Relaxed crystal structures

Ta6Ni16Ge7 (Fm-3m), relaxed in r2SCAN:
{"group": "Fm-3m", "cell": {"a": 11.328}, "sites": [["Ta", "24e", 0.2981, 0, 0], ["Ni", "32f", 0.1171, 0.1171, 0.1171], ["Ni", "32f", 0.3337, 0.3337, 0.3337], ["Ge", "4a", 0, 0, 0], ["Ge", "24d", 0, 0.25, 0.25]]}

Zr6Ni16Ge7 (Fm-3m), relaxed in r2SCAN:
{"group": "Fm-3m", "cell": {"a": 11.568}, "sites": [["Zr", "24e", 0.2923, 0, 0], ["Ni", "32f", 0.1187, 0.1187, 0.1187], ["Ni", "32f", 0.3306, 0.3306, 0.3306], ["Ge", "4a", 0, 0, 0], ["Ge", "24d", 0, 0.25, 0.25]]}

Mg6Ni16Si7 (Fm-3m), relaxed in r2SCAN:
{"group": "Fm-3m", "cell": {"a": 11.206}, "sites": [["Mg", "24e", 0.2951, 0, 0], ["Ni", "32f", 0.118, 0.118, 0.118], ["Ni", "32f", 0.3314, 0.3314, 0.3314], ["Si", "4a", 0, 0, 0], ["Si", "24d", 0, 0.25, 0.25]]}

Nb6Ni16Ge7 (Fm-3m), relaxed in r2SCAN:
{"group": "Fm-3m", "cell": {"a": 11.356}, "sites": [["Nb", "24e", 0.2967, 0, 0], ["Ni", "32f", 0.1172, 0.1172, 0.1172], ["Ni", "32f", 0.3324, 0.3324, 0.3324], ["Ge", "4a", 0, 0, 0], ["Ge", "24d", 0, 0.25, 0.25]]}
